Relaxed point defects in Cu2CdGeTe2Se2 (C2)

Each is one defect in a periodic cell, named by the atoms that it adds and removes. Nearby atoms may have rearranged, and its site needn't be the most stable one. Unless it was free, the lattice is the bulk crystal's, which may come from another functional.

One interstitial Cl atom (Cd6ClCu12Ge6Se12Te12, charge +1), loosely relaxed in HSE06:
49
Lattice="-3.7469 8.93 -5.3154 3.7469 8.93 5.3154 5.3412 0 -10.6174" pbc="T T T"
Se 2.223 10.341 -13.808
Cu 2.825 5.944 -12.104
Cu 2.87 11.901 -12.085
Te 1.095 7.657 -11.288
Cd 5.235 8.767 -10.608
Te 3.144 10.505 -9.967
Te 3.278 4.677 -9.905
Cu 1.32 8.941 -9.07
Se -0.478 10.427 -8.484
Se 5.952 13.326 -8.529
Se 5.878 7.405 -8.416
Ge 4.022 11.987 -8.082
Ge 4.017 0.126 -7.979
Ge 3.952 6.118 -7.866
Se 1.997 7.384 -7.379
Se 2.155 13.297 -7.408
Cu 0.256 11.943 -6.758
Cu 0.204 5.978 -6.671
Cu 6.646 8.951 -6.719
Te 4.778 10.559 -6.063
Te 4.813 4.608 -5.96
Te -1.649 7.624 -6.039
Cd 3.674 14.105 -5.416
Cd 2.657 2.924 -5.337
Cd 2.653 8.891 -5.297
Te 0.55 4.613 -4.563
Te 6.951 7.574 -4.598
Te 0.534 10.578 -4.601
Cl 1.598 15.119 -4.075
Cu 5.235 11.903 -3.97
Cu -1.283 8.921 -3.858
Cu 5.166 5.936 -3.778
Se 3.299 7.38 -3.21
Se 3.46 13.097 -2.893
Ge 1.344 6.123 -2.634
Ge 1.353 11.98 -2.614
Ge 1.274 0.343 -2.55
Se 5.837 10.372 -2.16
Se -0.642 7.348 -2.146
Se -0.599 13.29 -2.083
Cu 3.933 9.03 -1.59
Te 2.215 4.696 -0.666
Te 2.031 10.502 -0.581
Cd -0.006 14.838 -0.01
Cd 0.108 3.011 0.098
Te 3.901 8.001 0.749
Cu 2.472 11.923 1.509
Cu 2.256 5.902 1.557
Se 3.07 10.491 3.337

One interstitial Cl atom (Cd6ClCu12Ge6Se12Te12, atomic moments summing to 0.8 μB), relaxed in HSE06:
49
Lattice="-3.7469 8.93 -5.3154 3.7469 8.93 5.3154 5.3412 0 -10.6174" pbc="T T T"
Se 2.208 10.42 -13.895
Cu 2.908 5.874 -12.127
Cu 2.919 11.784 -12.052
Te 1.085 7.577 -11.523
Cd 5.272 2.989 -10.669
Cd 5.218 14.757 -10.621
Te 3.187 4.677 -9.859
Te 3.237 10.446 -9.899
Cu 1.345 8.897 -9.237
Cl -0.249 7.314 -8.624
Se 6.084 7.299 -8.503
Se -0.515 10.476 -8.533
Se 5.956 13.286 -8.547
Ge 4.039 0.169 -8.076
Ge 4.026 11.997 -7.971
Ge 4.149 6.074 -7.89
Se 2.061 13.259 -7.458
Se 2.352 7.406 -7.239
Cu 0.092 6.035 -6.785
Cu 6.66 8.935 -6.85
Cu 0.193 11.897 -6.754
Te 4.887 4.522 -5.986
Te 4.916 10.607 -6.004
Te -1.807 7.639 -5.865
Cd 2.652 2.964 -5.365
Cd 2.595 14.79 -5.386
Cd 2.839 8.947 -5.182
Te 0.515 4.67 -4.683
Te 6.897 7.613 -4.673
Te 0.567 10.5 -4.639
Cu 5.179 5.891 -3.857
Cu -1.282 8.969 -3.762
Cu 5.168 11.884 -3.799
Se 3.354 7.319 -3.17
Se 3.23 13.169 -3.205
Ge 1.329 0.149 -2.683
Ge 1.35 6.12 -2.682
Ge 1.32 11.925 -2.639
Se -0.616 7.35 -2.113
Se 5.832 10.326 -2.114
Se -0.615 13.229 -2.117
Cu 3.972 8.919 -1.507
Te 2.115 4.608 -0.736
Te 2.126 10.479 -0.683
Cd 0.038 8.77 0.042
Te 4.19 7.598 0.662
Cu 2.486 11.897 1.409
Cu 2.537 5.833 1.469
Se 3.133 10.393 3.171

One interstitial Cl atom (Cd6ClCu12Ge6Se12Te12, charge -1), relaxed in HSE06:
49
Lattice="-3.7469 8.93 -5.3154 3.7469 8.93 5.3154 5.3412 0 -10.6174" pbc="T T T"
Se 2.209 10.468 -13.893
Cu 2.916 5.878 -12.161
Cu 2.927 11.821 -12.047
Te 1.129 7.597 -11.551
Cd 5.261 2.999 -10.687
Cd 5.261 14.806 -10.607
Te 3.165 4.679 -9.876
Te 3.236 10.481 -9.901
Cu 1.392 8.876 -9.207
Cl -0.361 7.311 -8.736
Se 5.987 13.276 -8.563
Se 6.044 7.295 -8.501
Se -0.486 10.456 -8.493
Ge 4.069 0.176 -8.084
Ge 4.045 12.017 -7.983
Ge 4.093 6.085 -7.894
Se 2.072 13.274 -7.453
Se 2.27 7.397 -7.273
Cu 0.142 5.95 -6.791
Cu 6.654 8.918 -6.845
Cu 0.196 11.915 -6.739
Te 4.86 4.538 -5.991
Te 4.898 10.589 -6.019
Te -1.74 7.612 -5.855
Cd 2.566 14.824 -5.394
Cd 2.658 2.936 -5.311
Cd 2.79 8.933 -5.222
Te 6.893 7.613 -4.665
Te 0.538 4.638 -4.641
Te 0.542 10.5 -4.624
Cu 5.168 5.891 -3.857
Cu -1.318 8.963 -3.759
Cu 5.165 11.856 -3.811
Se 3.342 7.324 -3.188
Se 3.238 13.157 -3.215
Ge 1.364 0.106 -2.655
Ge 1.354 6.102 -2.669
Ge 1.332 11.934 -2.641
Se -0.598 7.355 -2.101
Se 5.858 10.332 -2.109
Se -0.598 13.25 -2.095
Cu 3.991 8.926 -1.539
Te 2.121 4.619 -0.703
Te 2.138 10.477 -0.692
Cd 0.034 8.795 0.048
Te 4.123 7.636 0.665
Cu 2.529 11.858 1.426
Cu 2.523 5.841 1.499
Se 3.143 10.364 3.194
